Relaxed structures from a DFT study of these cases:
- interstitial P in CuAl2 (I4/mcm)
- P on Cu's site in CuAl2 (I4/mcm)
- P on Al's site in CuAl2 (I4/mcm)

They can include metastable forms and reference structures, such as a clean host or a free molecule. Learned potentials proposed many of the starting structures, and made any amorphous part.

A periodic cell (Al128Cu64P), relaxed in r2SCAN:
193
Lattice="-12.0028 0 -9.6007 0 12.0028 -9.6007 12.0028 0 -9.6007" pbc="T T T"
Al -2.114 11.116 -26.323
Al 1.298 10.3 -26.215
Al 0.954 8.048 -23.969
Al -0.954 9.956 -23.969
Al -3.968 11.053 -23.98
Al 2.096 11.098 -23.836
Cu 0.007 5.99 -22.769
Cu -3.012 9.009 -22.769
Cu 3.012 8.995 -22.769
Al 0.955 3.954 -21.589
Al -2.044 5.035 -21.578
Al -3.967 6.958 -21.578
Al 2.041 6.961 -21.584
Al -0.953 8.049 -21.574
Al 5.049 8.047 -21.589
Al -5.049 9.957 -21.589
Al 0.953 9.955 -21.574
Al -2.041 11.043 -21.584
Al 3.967 11.046 -21.578
Cu -0.001 6 -20.383
Cu -3.002 9.001 -20.383
Cu 3.002 9.003 -20.383
Al -9.889 11.116 -19.28
Al 0.971 2.059 -19.219
Al -0.954 3.952 -19.195
Al -3.961 5.041 -19.196
Al 2.043 5.044 -19.198
Al -2.049 6.953 -19.195
Al 3.958 6.959 -19.198
Al -5.05 8.048 -19.195
Al 0.955 8.047 -19.197
Al 6.943 8.031 -19.219
Al -6.943 9.973 -19.219
Al -0.955 9.957 -19.197
Al 5.05 9.956 -19.195
Al -3.958 11.045 -19.198
Al 2.049 11.051 -19.195
Al 8.011 11.056 -19.202
Cu 0 0.036 -18.001
Cu -3.003 3.005 -17.997
Cu 3.003 3.005 -18.006
Cu -5.997 5.999 -17.997
Cu 0 6.001 -18.001
Cu 5.997 5.999 -18.006
Cu -8.966 9.002 -18.001
Cu -3.001 9.002 -18.001
Cu 3.001 9.002 -18.001
Cu 8.966 9.002 -18.001
Al -3.991 0.991 -16.786
Al 2.054 0.991 -16.801
Al -0.971 2.059 -16.784
Al -5.048 3.954 -16.796
Al 0.954 3.952 -16.807
Al -8.012 5.011 -16.786
Al -2.043 5.044 -16.805
Al 3.961 5.041 -16.806
Al 8.011 6.948 -16.801
Al -3.958 6.959 -16.805
Al 2.049 6.953 -16.808
Al -6.943 8.031 -16.784
Al -0.955 8.047 -16.806
Al 5.05 8.048 -16.807
Al -5.05 9.956 -16.807
Al 0.955 9.957 -16.806
Al 6.943 9.973 -16.784
Al 3.958 11.045 -16.805
Al -8.011 11.056 -16.801
Al -2.049 11.051 -16.808
Al -9.889 6.888 -16.723
Al 10.705 7.704 -16.615
Cu -0.019 0.034 -15.566
Cu -3.006 3.016 -15.593
Cu 3.004 3.005 -15.602
Cu -5.986 5.996 -15.593
Cu 0.001 6 -15.62
Cu 5.997 5.998 -15.602
Cu -8.968 8.983 -15.566
Cu -3.002 9.003 -15.62
Cu 3.002 9.001 -15.62
Cu 8.968 9.021 -15.566
Al -2.051 0.967 -14.38
Al 3.98 0.979 -14.401
Al -5.048 2.048 -14.4
Al 6.954 2.048 -14.401
Al 0.961 2.052 -14.383
Al -6.954 3.954 -14.4
Al -0.955 3.954 -14.414
Al 5.049 3.953 -14.401
Al -9.952 5.034 -14.38
Al 2.044 5.035 -14.425
Al 8.023 5.022 -14.401
Al -3.951 5.051 -14.398
Al -8.035 6.951 -14.38
Al -2.041 6.961 -14.418
Al 3.967 6.958 -14.425
Al -5.049 8.047 -14.414
Al 0.953 8.049 -14.429
Al 6.95 8.041 -14.383
Al -6.95 9.963 -14.383
Al -0.953 9.955 -14.429
Al 5.049 9.957 -14.414
Al -3.967 11.046 -14.425
Al 2.041 11.043 -14.418
Al 9.907 6.906 -14.235
Cu -6.001 0.003 -13.201
Cu -0.007 0.011 -13.169
Cu 6.001 0.004 -13.201
Cu -8.999 3.001 -13.201
Cu -3.004 3.001 -13.201
Cu 3.005 3.001 -13.201
Cu 8.998 3.001 -13.201
Cu -6.001 5.998 -13.201
Cu -0.007 5.99 -13.233
Cu 6.001 5.997 -13.201
Cu -3.012 8.995 -13.233
Cu 3.012 9.009 -13.233
Al 2.096 6.906 -12.167
Al -2.096 11.098 -12.167
Al -3.951 0.95 -12.004
Al 2.044 0.966 -11.977
Al 8.023 0.979 -12.001
Al -6.955 2.048 -12.002
Al -0.955 2.048 -11.988
Al 5.049 2.048 -12.001
Al 0.961 3.95 -12.019
Al -5.048 3.954 -12.002
Al 6.954 3.953 -12.001
Al -2.051 5.034 -12.022
Al 3.98 5.022 -12.001
Al -8.052 5.051 -12.004
Al -3.968 6.951 -12.022
Al -0.954 8.048 -12.034
Al 5.053 8.041 -12.019
Al -5.053 9.963 -12.019
Al 0.954 9.956 -12.034
Al 3.968 11.053 -12.022
Cu -5.986 0.005 -10.809
Cu 0.001 0.001 -10.783
Cu 5.997 0.004 -10.8
Cu -8.997 3.016 -10.809
Cu -3.006 2.985 -10.809
Cu 3.004 2.996 -10.8
Cu 8.998 3.005 -10.8
Cu -6.017 5.996 -10.809
Cu -0.019 5.967 -10.836
Cu 6.006 5.998 -10.8
Cu -3.035 8.983 -10.836
Cu 3.035 9.021 -10.836
Al 1.298 7.704 -9.787
Al -1.298 10.3 -9.787
Al -2.114 6.888 -9.679
Al -8.012 0.991 -9.616
Al -2.043 0.957 -9.597
Al 3.961 0.96 -9.596
Al 9.949 0.991 -9.601
Al -5.048 2.047 -9.606
Al 0.954 2.049 -9.595
Al 6.954 2.048 -9.597
Al -0.971 3.943 -9.618
Al -6.955 3.954 -9.606
Al 5.049 3.953 -9.597
Al -3.991 5.011 -9.616
Al 2.054 5.01 -9.601
Al 3.992 6.948 -9.601
Cu -5.997 0.003 -8.405
Cu 0 0.001 -8.401
Cu 5.997 0.003 -8.396
Cu -3.003 2.997 -8.405
Cu 3.003 2.997 -8.396
Cu 0 5.966 -8.401
P 0 9.002 -8.401
Al -3.961 0.96 -7.206
Al 2.043 0.957 -7.204
Al -6.954 2.048 -7.204
Al -0.954 2.049 -7.207
Al 5.048 2.047 -7.195
Al 0.971 3.943 -7.183
Al -5.049 3.953 -7.204
Al -2.054 5.01 -7.2
Cu -5.997 0.004 -6.002
Cu -0.001 0.001 -6.019
Cu 5.986 0.005 -5.992
Cu -3.004 2.996 -6.002
Cu 3.006 2.985 -5.992
Cu 0.019 5.967 -5.965
Al 3.951 0.95 -4.798
Al -2.044 0.966 -4.824
Al 0.955 2.048 -4.813
Al -0.961 3.95 -4.782
Cu 0.007 0.011 -3.633
Al 2.051 0.967 -2.422
Al -0.961 2.052 -2.419
Cu 0.019 0.034 -1.235

A periodic cell (Al128Cu63P), relaxed in r2SCAN:
192
Lattice="-12.0028 0 -9.6007 0 12.0028 -9.6007 12.0028 0 -9.6007" pbc="T T T"
Al 0.951 8.047 -23.998
Al -0.956 9.963 -24.008
Al 2.04 11.047 -24.008
Al -3.956 11.051 -23.998
Cu 0.001 5.998 -22.801
Cu -2.998 9.003 -22.799
Cu 3 9.005 -22.799
Al 2.041 6.961 -21.602
Al -0.956 8.04 -21.598
Al -5.042 9.961 -21.602
Al 0.955 9.957 -21.601
Al -2.046 11.048 -21.601
Al 3.962 11.047 -21.598
Cu 0 5.983 -20.402
Cu -3.001 9.002 -20.402
Cu 3.001 9.002 -20.402
Al 0.987 2.12 -19.153
Al -0.968 3.947 -19.2
Al -3.958 5.054 -19.2
Al 2.051 5.052 -19.202
Al -2.041 6.961 -19.201
Al 3.96 6.959 -19.203
Al -5.043 8.043 -19.203
Al 0.956 8.04 -19.205
Al 6.948 8.045 -19.2
Al -6.951 9.952 -19.202
Al -0.955 9.957 -19.202
Al 5.042 9.961 -19.201
Al -9.882 11.016 -19.153
Al -3.962 11.047 -19.205
Al 2.046 11.048 -19.202
Al 8.056 11.035 -19.2
Cu 0 0 -18.035
Cu -3.019 3.024 -17.988
Cu 3.024 3.019 -17.988
Cu -6.001 6.001 -18.001
Cu -0.001 5.998 -18.002
Cu 6.001 6.001 -18.001
Cu -8.983 8.978 -17.988
Cu -3 9.005 -18.004
Cu 2.998 9.003 -18.004
Cu 8.978 8.983 -17.988
Al 2.05 0.948 -16.811
Al -3.96 0.959 -16.786
Al 5.048 2.041 -16.794
Al -0.948 2.05 -16.811
Al -5.054 3.959 -16.794
Al 0.959 3.96 -16.786
Al -2.041 5.048 -16.794
Al 3.959 5.054 -16.794
Al 8.044 6.949 -16.794
Al -9.962 6.955 -16.794
Al -3.958 6.958 -16.804
Al 2.042 6.962 -16.805
Al -6.949 8.044 -16.794
Al -0.951 8.047 -16.805
Al 5.045 8.045 -16.804
Al 11.044 8.043 -16.786
Al -11.055 9.953 -16.811
Al -5.041 9.96 -16.805
Al 0.956 9.963 -16.795
Al 6.955 9.962 -16.794
Al -8.043 11.044 -16.786
Al -2.04 11.047 -16.795
Al 3.956 11.051 -16.805
Al 9.953 11.055 -16.811
Cu 0 0 -15.609
Cu -2.997 3.004 -15.596
Cu 3.004 2.997 -15.596
Cu -6.001 6.001 -15.601
Cu 0.003 6.001 -15.601
Cu 6.001 6.001 -15.601
Cu -9.005 8.998 -15.596
Cu -2.997 8.998 -15.607
Cu 3.005 9.005 -15.607
Cu 8.998 9.005 -15.596
Cu -6.001 12 -15.601
Al -2.04 0.956 -14.407
Al 3.956 0.951 -14.397
Al -5.041 2.042 -14.398
Al 0.956 2.04 -14.407
Al 6.955 2.041 -14.408
Al -6.949 3.959 -14.409
Al -0.951 3.956 -14.397
Al 5.045 3.958 -14.398
Al -9.962 5.048 -14.408
Al -3.958 5.045 -14.398
Al 2.042 5.041 -14.398
Al 8.044 5.054 -14.409
Al 3.959 6.949 -14.409
Al -8.045 6.958 -14.398
Al -2.041 6.955 -14.408
Al 9.96 6.962 -14.398
Al -5.054 8.044 -14.409
Al 0.959 8.043 -14.416
Al 6.958 8.045 -14.398
Al -6.962 9.96 -14.398
Al -0.948 9.953 -14.391
Al 5.048 9.962 -14.408
Al -3.96 11.044 -14.416
Al 2.05 11.055 -14.391
Cu -6.005 -0.001 -13.2
Cu 0 0 -13.202
Cu 6.005 0.001 -13.2
Cu -8.983 3.024 -13.215
Cu -3 2.998 -13.198
Cu 2.998 3 -13.198
Cu 8.978 3.019 -13.215
Cu -6.001 6.001 -13.202
Cu -0.001 6.005 -13.2
Cu 6.001 6.001 -13.202
Cu -3.019 8.978 -13.215
Cu 3.024 8.983 -13.215
Al -9.882 0.987 -12.05
Al -3.962 0.956 -11.997
Al 2.046 0.955 -12
Al 8.056 0.968 -12.002
Al -0.955 2.046 -12
Al 5.042 2.041 -12.001
Al -6.951 2.051 -12.001
Al 11.016 2.12 -12.05
Al -11.035 3.947 -12.002
Al -5.043 3.96 -11.999
Al 0.956 3.962 -11.997
Al 6.948 3.958 -12.002
Al -2.041 5.042 -12.001
Al 3.96 5.043 -11.999
Al -8.045 5.054 -12.002
Al 9.952 5.052 -12.001
Al -3.958 6.948 -12.002
Al 2.051 6.951 -12.001
Al 8.043 6.959 -11.999
Al -6.959 8.043 -11.999
Al 5.054 8.045 -12.002
Al -0.968 8.056 -12.002
Al 0.987 9.882 -12.05
Al -5.052 9.952 -12.001
Al -2.12 11.016 -12.05
Al 3.947 11.035 -12.002
Cu -6.019 0 -10.801
Cu 0 0 -10.801
Cu 6.019 0 -10.801
Cu -9.001 3.001 -10.801
Cu -3.001 3.001 -10.801
Cu 3.001 3.001 -10.801
Cu 9.001 3.001 -10.801
Cu -6.001 6.001 -10.801
Cu 0 6.019 -10.801
Cu 6.001 6.001 -10.801
Cu -3.001 9.001 -10.801
Cu 3.001 9.001 -10.801
Al -8.055 0.968 -9.599
Al -2.046 0.955 -9.602
Al 3.962 0.956 -9.604
Al 9.882 0.987 -9.552
Al -5.042 2.041 -9.601
Al 0.955 2.046 -9.602
Al 6.951 2.051 -9.601
Al -6.948 3.958 -9.599
Al -0.956 3.962 -9.604
Al 5.043 3.96 -9.602
Al -3.96 5.043 -9.602
Al 2.041 5.042 -9.601
Al 3.958 6.948 -9.599
Al -2.051 6.951 -9.601
Al 0.968 8.056 -9.599
Al -0.987 9.882 -9.552
Cu -6.005 0.001 -8.402
Cu 0 0 -8.399
Cu 6.005 -0.001 -8.402
Cu -2.998 3 -8.403
Cu 3 2.998 -8.403
Cu 0.001 6.005 -8.402
Al -3.956 0.951 -7.204
Al 2.04 0.956 -7.194
Al -0.956 2.04 -7.194
Al 5.041 2.042 -7.204
Al -5.045 3.958 -7.204
Al 0.951 3.956 -7.204
Al -2.042 5.041 -7.204
Al 3.958 5.045 -7.204
Cu 0 0 -5.993
Cu 6.001 0.003 -6
Cu -3.004 2.997 -6.006
Cu 2.997 3.004 -6.006
Cu -0.003 6.001 -6
Al -2.05 0.948 -4.791
Al 3.96 0.959 -4.816
Al 0.948 2.05 -4.791
Al -0.959 3.96 -4.816
Cu 0 0 -3.567
P 0 0 -1.2

A periodic cell (Al127Cu64P), relaxed in r2SCAN:
192
Lattice="-12.0028 0 -9.6007 0 12.0028 -9.6007 12.0028 0 -9.6007" pbc="T T T"
Cu 0.005 11.993 -27.606
Al 0.948 9.95 -26.399
Al -2.054 11.047 -26.383
Cu 0.001 11.997 -25.203
Al 0.954 8.04 -23.996
Al -0.962 9.956 -23.996
Al 2.043 11.045 -23.998
Al -3.953 11.051 -23.999
Cu -0.003 5.99 -22.798
Cu -3.012 8.999 -22.798
Cu 3.003 9.001 -22.801
Cu 5.997 11.999 -22.803
Al 2.046 6.953 -21.602
Al -0.96 8.042 -21.602
Al -5.057 9.96 -21.602
Al 0.956 9.959 -21.602
Al -2.049 11.048 -21.602
Al 3.956 11.044 -21.602
Al -8.007 11.073 -21.602
Cu -0.003 5.99 -20.405
Cu -3.012 8.999 -20.405
Cu 3.003 9.001 -20.402
Cu 5.997 11.999 -20.4
Al 0.967 2.019 -19.211
Al -0.947 3.936 -19.205
Al -3.963 5.039 -19.204
Al 2.049 5.049 -19.204
Al -2.051 6.951 -19.208
Al 3.963 6.962 -19.205
Al 0.954 8.04 -19.208
Al -5.066 8.055 -19.205
Al 6.969 8.051 -19.207
Al -6.984 9.969 -19.211
Al -0.962 9.956 -19.208
Al 5.047 9.954 -19.199
Al -9.961 11.044 -19.214
Al 2.043 11.045 -19.206
Al 8.043 11.039 -19.196
Al -3.953 11.051 -19.204
Cu -2.999 3 -18.001
Cu 3.001 2.999 -18.002
Cu -6.002 6.003 -18.001
Cu -0.005 5.993 -18.013
Cu 6.001 6.006 -18.001
Cu -9.012 9.007 -18.005
Cu -3.01 8.998 -18.013
Cu 2.995 9.003 -18.001
Cu 8.984 8.997 -17.989
Cu 0.001 11.997 -18.001
Al 2.044 0.955 -16.799
Al -0.953 2.035 -16.807
Al 0.953 3.948 -16.806
Al -5.042 3.96 -16.8
Al -2.046 5.042 -16.804
Al 3.957 5.044 -16.8
Al -9.958 6.948 -16.783
Al 2.045 6.948 -16.82
Al -3.961 6.956 -16.804
Al 8.042 6.956 -16.798
Al -6.967 8.049 -16.807
Al -0.966 8.036 -16.815
Al 5.036 8.049 -16.795
Al 11.036 8.036 -16.788
Al 0.948 9.95 -16.804
Al -5.054 9.955 -16.806
Al 6.949 9.955 -16.796
Al -8.047 11.046 -16.799
Al -2.054 11.047 -16.82
Al 3.956 11.046 -16.804
Cu -2.996 3 -15.602
Cu 3.001 2.999 -15.602
Cu -6.002 6.006 -15.602
Cu -0.005 5.983 -15.614
Cu 6.001 6.003 -15.601
Cu -9.008 9.003 -15.602
Cu -3.019 8.997 -15.614
Cu 2.991 9.007 -15.597
Cu 8.993 8.998 -15.59
Cu 0.005 11.993 -15.597
Al 0.948 8.02 -14.475
Al -0.982 9.95 -14.475
Al -2.04 0.962 -14.397
Al 3.956 0.955 -14.402
Al 0.952 2.046 -14.404
Al 6.957 2.045 -14.403
Al -5.039 2.05 -14.404
Al -6.952 3.963 -14.404
Al -0.951 3.968 -14.396
Al 5.046 3.957 -14.403
Al -9.954 5.049 -14.398
Al 2.037 5.042 -14.407
Al 8.04 5.039 -14.399
Al -3.95 5.052 -14.405
Al -8.04 6.962 -14.397
Al -2.025 6.977 -14.392
Al 3.945 6.962 -14.405
Al 9.952 6.951 -14.395
Al -5.034 8.051 -14.396
Al 6.936 8.055 -14.397
Al -6.956 9.954 -14.404
Al 5.019 9.969 -14.391
Al -3.96 11.039 -14.407
Al 2.042 11.044 -14.388
Cu -5.988 0.011 -13.204
Cu -0.002 0.002 -13.201
Cu -8.991 3.014 -13.204
Cu -2.995 3.011 -13.202
Cu 2.997 2.996 -13.202
Cu 9.011 2.991 -13.201
Cu -5.991 6.007 -13.202
Cu 0.003 6.046 -13.197
Cu 5.992 6.01 -13.201
Cu -2.956 9.005 -13.197
Cu 2.942 9.01 -13.19
Cu 0.008 11.944 -13.19
Al -9.932 0.995 -12.001
Al -3.948 0.967 -12.001
Al 2.042 0.956 -12.001
Al 8.019 0.976 -12.001
Al 5.044 2.043 -12.001
Al -6.951 2.051 -12.001
Al -0.948 2.057 -12.001
Al -11.045 3.945 -12.001
Al -5.038 3.964 -12.001
Al 0.959 3.979 -12.001
Al 6.957 3.957 -12.001
Al 3.976 5.018 -12.001
Al 9.954 5.039 -12.001
Al -8.035 5.054 -12.001
Al -2.035 5.056 -12.001
Al 2.082 6.899 -12.001
Al -3.946 6.967 -12.001
Al 8.039 6.953 -12.001
Al -6.945 8.054 -12.001
Al 5.015 8.058 -12.001
Al -0.799 8.204 -12.001
Al -5.023 9.961 -12.001
P 0.97 9.972 -12.001
Al -2.103 11.084 -12.001
Cu -5.988 0.011 -10.798
Cu -0.002 0.002 -10.801
Cu -8.991 3.014 -10.798
Cu -2.995 3.011 -10.8
Cu 2.997 2.996 -10.8
Cu 9.011 2.991 -10.8
Cu -5.991 6.007 -10.8
Cu 0.003 6.046 -10.805
Cu 5.992 6.01 -10.8
Cu -2.956 9.005 -10.805
Cu 2.942 9.01 -10.812
Cu 0.008 11.944 -10.812
Al 9.963 0.945 -9.597
Al -8.043 0.959 -9.6
Al -2.04 0.962 -9.605
Al 3.956 0.955 -9.6
Al 0.952 2.046 -9.598
Al 6.957 2.045 -9.599
Al -5.039 2.05 -9.598
Al -6.952 3.963 -9.598
Al -0.951 3.968 -9.606
Al 5.046 3.957 -9.599
Al 2.037 5.042 -9.595
Al -3.95 5.052 -9.597
Al -2.025 6.977 -9.61
Al 3.945 6.962 -9.597
Al 0.948 8.02 -9.527
Al -0.982 9.95 -9.527
Cu -6.003 0 -8.402
Cu 6 0 -8.4
Cu -2.996 3 -8.4
Cu 3.001 2.999 -8.4
Cu -0.005 5.983 -8.388
Al -3.958 0.957 -7.199
Al 2.044 0.955 -7.203
Al 8.045 0.957 -7.202
Al -0.953 2.035 -7.195
Al -6.951 2.051 -7.199
Al 5.051 2.051 -7.202
Al 0.953 3.948 -7.196
Al -5.042 3.96 -7.201
Al -2.046 5.042 -7.198
Al 3.957 5.044 -7.202
Cu -6.003 0 -6.001
Cu 6 0 -5.999
Cu -2.999 3 -6.001
Cu 3.001 2.999 -5.999
Cu -0.005 5.993 -5.989
Al -2.04 0.945 -4.804
Al 3.96 0.959 -4.801
Al 0.967 2.019 -4.79
Al -0.947 3.936 -4.797
Al -0.944 2.014 -2.4

A periodic cell (Al127Cu64P), relaxed in r2SCAN:
192
Lattice="-12.0028 0 -9.6007 0 12.0028 -9.6007 12.0028 0 -9.6007" pbc="T T T"
Al 0.967 9.969 -26.385
Al -2.046 11.046 -26.393
Al 0.956 8.041 -24.002
Al -0.961 9.958 -24.002
Al -3.956 11.048 -23.994
Al 2.046 11.048 -23.998
Cu -0.003 5.99 -22.801
Cu -3.012 8.999 -22.801
Cu 3.003 9 -22.804
Cu -5.998 12.001 -22.795
Cu 5.999 12.001 -22.801
Al 2.047 6.951 -21.608
Al -0.961 8.041 -21.607
Al -5.063 9.951 -21.602
Al 0.953 9.955 -21.612
Al -8.037 11.043 -21.576
Al -2.051 11.049 -21.608
Al 3.958 11.046 -21.607
Cu -0.001 5.998 -20.406
Cu -3.004 9.001 -20.406
Cu 3.004 8.999 -20.416
Cu -6.005 12.001 -20.393
Al 0.95 2.047 -19.189
Al -0.959 3.961 -19.196
Al -3.962 5.04 -19.197
Al 2.043 5.041 -19.207
Al -2.05 6.952 -19.209
Al 3.965 6.957 -19.216
Al -5.041 8.043 -19.196
Al 0.959 8.047 -19.212
Al 6.966 8.046 -19.199
Al -6.955 9.952 -19.189
Al -0.955 9.961 -19.212
Al 5.053 9.955 -19.213
Al -9.975 11.03 -19.231
Al -3.961 11.045 -19.207
Al 2.045 11.047 -19.221
Al 8.042 11.042 -19.195
Cu 0.004 0.002 -17.998
Cu -3 3.003 -17.998
Cu 3.001 3.003 -17.995
Cu -5.999 6.002 -17.998
Cu 0.001 6.008 -18.008
Cu 6.001 6.003 -17.999
Cu -9 9.006 -17.998
Cu -2.994 9.003 -18.008
Cu 3.009 9.006 -18.027
Cu 8.996 9.003 -17.99
Al 2.076 6.937 -16.859
Al -2.065 11.078 -16.859
Al -3.952 0.958 -16.796
Al 2.043 0.954 -16.801
Al -0.958 2.043 -16.799
Al 5.049 2.049 -16.798
Al -5.041 3.961 -16.8
Al 0.954 3.951 -16.808
Al -2.046 5.047 -16.798
Al 3.969 5.033 -16.794
Al -8.044 5.05 -16.796
Al -9.959 6.956 -16.792
Al -3.955 6.956 -16.798
Al 8.042 6.96 -16.794
Al -6.959 8.044 -16.799
Al -0.956 8.046 -16.824
Al 5.049 8.049 -16.811
Al -5.051 9.957 -16.808
Al 0.967 9.97 -16.832
Al 6.958 9.957 -16.796
Al -8.048 11.045 -16.801
Al 3.966 11.049 -16.823
Cu -0.001 0.004 -15.597
Cu -3 3.004 -15.596
Cu 3 2.998 -15.598
Cu -5.998 6.002 -15.596
Cu -0.005 5.987 -15.613
Cu 6 6.003 -15.599
Cu -8.999 9.001 -15.597
Cu -3.015 8.997 -15.613
Cu 3.011 9.004 -15.63
Cu 9 8.999 -15.593
Cu 6.006 12.001 -15.598
Al 0.999 7.968 -14.534
Al -1.034 10.002 -14.534
Al 2.113 11.115 -14.497
Al -2.045 0.961 -14.398
Al 3.958 0.958 -14.398
Al -5.044 2.045 -14.398
Al 6.956 2.047 -14.396
Al 0.951 2.05 -14.401
Al -6.957 3.958 -14.398
Al -0.958 3.965 -14.392
Al 5.047 3.956 -14.396
Al -9.956 5.046 -14.394
Al -3.955 5.047 -14.397
Al 2.045 5.041 -14.402
Al 8.039 5.039 -14.396
Al -8.042 6.957 -14.398
Al -2.046 6.956 -14.382
Al 3.943 6.971 -14.411
Al 9.952 6.951 -14.402
Al -5.037 8.044 -14.392
Al 6.934 8.059 -14.399
Al -6.952 9.954 -14.401
Al 5.012 9.97 -14.394
Al -3.961 11.047 -14.402
Cu -0.002 0.002 -13.203
Cu -9.004 3.004 -13.194
Cu -3.003 3.004 -13.197
Cu 2.999 2.998 -13.2
Cu 9.012 2.988 -13.201
Cu -5.999 5.999 -13.197
Cu 0.006 6.025 -13.2
Cu 5.988 6.012 -13.201
Cu -2.977 9.008 -13.2
Cu 2.925 9.027 -13.191
Cu 0.025 11.927 -13.191
P 0.679 9.681 -12.773
Al -9.961 0.965 -11.975
Al -3.96 0.96 -11.997
Al 2.044 0.957 -12.006
Al 8.022 0.975 -11.995
Al -6.964 2.038 -11.989
Al 5.049 2.048 -12.001
Al -0.952 2.056 -12.005
Al -11.054 3.939 -12.001
Al -5.049 3.953 -11.996
Al 0.961 3.971 -12.002
Al 6.96 3.959 -12
Al -8.042 5.042 -11.997
Al 3.976 5.021 -11.995
Al 9.955 5.039 -12.006
Al -2.039 5.05 -11.997
Al 2.081 6.911 -11.975
Al -3.952 6.963 -11.997
Al 8.04 6.955 -12.006
Al 5.014 8.047 -12.005
Al -6.946 8.05 -12.005
Al -5.031 9.963 -12.002
Al -2.092 11.083 -11.975
Al -0.945 8.057 -11.944
Cu -0.003 0.003 -10.815
Cu 5.995 0.001 -10.798
Cu -9.004 2.997 -10.792
Cu -3.001 3.007 -10.799
Cu 3.001 2.994 -10.798
Cu 9.006 3.004 -10.798
Cu -5.995 6.001 -10.799
Cu 0.006 6.025 -10.796
Cu 6.005 6.005 -10.798
Cu -2.977 9.008 -10.796
Cu 3.008 8.983 -10.789
Al -8.046 0.956 -9.576
Al -2.045 0.964 -9.615
Al 3.956 0.955 -9.599
Al 9.952 0.959 -9.589
Al -5.047 2.047 -9.596
Al 6.959 2.047 -9.597
Al 0.953 2.053 -9.612
Al -6.955 3.955 -9.596
Al -0.956 3.966 -9.599
Al 5.047 3.958 -9.597
Al -3.958 5.044 -9.593
Al 2.04 5.041 -9.594
Al -2.045 6.957 -9.576
Al 3.96 6.951 -9.589
Al 0.96 8.047 -9.555
Al -0.955 9.962 -9.555
Cu -5.999 0.001 -8.394
Cu 0.004 0.008 -8.427
Cu 6.004 0.001 -8.398
Cu -2.999 3 -8.398
Cu 3.002 3.004 -8.398
Cu 0.001 5.995 -8.389
Al -3.969 0.968 -7.193
Al 2.047 0.965 -7.222
Al -0.953 2.048 -7.21
Al 5.055 2.054 -7.203
Al -5.044 3.958 -7.201
Al 0.955 3.958 -7.196
Al -2.043 5.041 -7.193
Al -0.95 8.052 -7.202
Cu -6.004 0 -5.997
Cu 0.002 0.01 -6.029
Cu -2.999 3 -5.999
Cu 2.999 3.005 -5.997
Cu -0.004 5.999 -5.992
Al -2.031 0.942 -4.81
Al 3.995 0.994 -4.793
Al 0.968 2.011 -4.793
Al -0.943 3.934 -4.798
Al -0.955 2.013 -2.404
Cu -0.019 0.007 -1.189
